Relaxed surfaces of CdZn2O3 (Cc)

Miller indices refer to the conventional cell with roughly a = 5.9 Å, b = 10.2 Å, c = 5.8 Å, beta = 108.8°. A slab's termination, or an adsorbate's site, needn't be the most stable one. Unless it was free, the lattice is the bulk crystal's, which may come from another functional.

A (010) slab (4 Cd, 12 O and 8 Zn atoms), relaxed in r2SCAN:
24
Lattice="5.7128 0 0 -1.8357 5.4608 0 0 0 22.8269" pbc="T T F"
O 4.744 0.582 7.199
O 1.085 3.523 7.342
Cd -0.795 2.642 7.374
Zn 1.214 5.362 7.522
O 1.837 0.784 8.737
Zn 0.014 0.011 8.788
Zn 1.96 2.759 8.903
O 3.788 3.515 9.053
O 4.85 0.801 10.394
Cd 2.815 0.016 10.58
Zn -0.915 2.753 10.594
O 0.995 3.284 10.584
Cd 5.672 0.016 12.247
Zn 1.941 2.753 12.233
O 3.852 3.284 12.243
O 1.994 0.801 12.433
O 0.931 3.515 13.774
Zn -0.896 2.759 13.924
Zn 2.87 0.011 14.039
O 4.693 0.784 14.09
Zn -1.643 5.362 15.305
Cd 2.062 2.642 15.453
O 3.941 3.523 15.485
O 1.887 0.582 15.628

A (010) slab with H2O added as an adsorbate (4 Cd, 2 H, 13 O and 8 Zn atoms), relaxed in r2SCAN with the first 12 atoms held:
27
Lattice="5.7128 0 0 -1.8357 5.4608 0 0 0 22.8269" pbc="T T F"
O 4.744 0.582 5.949
Cd -0.795 2.642 6.124
O 1.085 3.523 6.092
Zn 1.214 5.362 6.272
Zn 0.014 0.011 7.538
O 1.837 0.784 7.487
Zn 1.96 2.759 7.653
O 3.788 3.515 7.803
O 4.85 0.801 9.144
Cd 2.815 0.016 9.33
Zn -0.915 2.753 9.344
O 0.995 3.284 9.334
Cd 5.672 0.004 10.975
Zn 1.926 2.758 11.018
O 3.848 3.276 10.998
O 1.984 0.798 11.178
O 0.943 3.508 12.55
Zn -0.897 2.764 12.667
Zn 2.86 0.016 12.77
O 4.687 0.785 12.82
Zn -1.648 5.375 13.997
O 3.954 3.517 14.265
O 1.895 0.591 14.382
Cd 1.973 2.728 14.432
H -0.416 3.497 15.358
H 0.469 4.73 15.422
O 0.465 3.782 15.729

A (010) slab with H2O added as an adsorbate (4 Cd, 2 H, 13 O and 8 Zn atoms), relaxed in r2SCAN with the first 12 atoms held:
27
Lattice="5.7128 0 0 -1.8357 5.4608 0 0 0 22.8269" pbc="T T F"
O 4.744 0.582 5.949
Cd -0.795 2.642 6.124
O 1.085 3.523 6.092
Zn 1.214 5.362 6.272
Zn 0.014 0.011 7.538
O 1.837 0.784 7.487
Zn 1.96 2.759 7.653
O 3.788 3.515 7.803
O 4.85 0.801 9.144
Cd 2.815 0.016 9.33
Zn -0.915 2.753 9.344
O 0.995 3.284 9.334
Cd 5.674 0.018 11.015
Zn 1.943 2.757 10.968
O 3.851 3.281 11
O 1.999 0.811 11.183
O 0.91 3.528 12.503
Zn -0.918 2.75 12.677
Zn 2.866 0.028 12.776
O 4.72 0.76 12.828
Cd 2.035 2.654 14.122
O 3.967 3.486 14.305
Zn -1.74 5.412 14.332
O 1.921 0.572 14.418
H 3.542 0.651 15.393
H 4.447 1.886 15.365
O 4.454 0.94 15.64

A (010) slab with NH3 added as an adsorbate (4 Cd, 3 H, 1 N, 12 O and 8 Zn atoms), relaxed in r2SCAN with the first 12 atoms held:
28
Lattice="5.7128 0 0 -1.8357 5.4608 0 0 0 22.8269" pbc="T T F"
O 4.744 0.582 5.949
Cd -0.795 2.642 6.124
O 1.085 3.523 6.092
Zn 1.214 5.362 6.272
Zn 0.014 0.011 7.538
O 1.837 0.784 7.487
Zn 1.96 2.759 7.653
O 3.788 3.515 7.803
O 4.85 0.801 9.144
Cd 2.815 0.016 9.33
Zn -0.915 2.753 9.344
O 0.995 3.284 9.334
Zn 1.921 2.758 11.018
O 3.843 3.27 10.996
Cd 3.841 5.459 10.97
O 1.986 0.799 11.181
O 0.922 3.512 12.542
Zn -0.913 2.747 12.67
Zn 2.865 0.021 12.775
O 4.698 0.77 12.82
Zn -1.622 5.343 13.982
O 3.93 3.496 14.259
O 1.897 0.593 14.384
Cd 1.937 2.735 14.405
H -0.418 3.401 15.575
H 0.515 4.716 15.646
N 0.515 3.712 15.885
H 0.621 3.582 16.882

A (010) slab with NH3 added as an adsorbate (4 Cd, 3 H, 1 N, 12 O and 8 Zn atoms), relaxed in r2SCAN with the first 12 atoms held:
28
Lattice="5.7128 0 0 -1.8357 5.4608 0 0 0 22.8269" pbc="T T F"
O 4.744 0.582 5.949
Cd -0.795 2.642 6.124
O 1.085 3.523 6.092
Zn 1.214 5.362 6.272
Zn 0.014 0.011 7.538
O 1.837 0.784 7.487
Zn 1.96 2.759 7.653
O 3.788 3.515 7.803
O 4.85 0.801 9.144
Cd 2.815 0.016 9.33
Zn -0.915 2.753 9.344
O 0.995 3.284 9.334
Cd 5.665 0.031 11.029
Zn 1.954 2.754 10.955
O 3.857 3.291 11
O 1.997 0.809 11.186
O 0.928 3.527 12.492
Zn -0.9 2.766 12.674
Zn 2.865 0.019 12.782
O 4.707 0.779 12.842
Cd 2.092 2.629 14.069
O 3.989 3.51 14.297
O 1.915 0.567 14.416
Zn -1.755 5.433 14.355
H 3.572 0.585 15.518
H 4.513 1.907 15.492
N 4.527 0.906 15.734
H 4.69 0.812 16.729
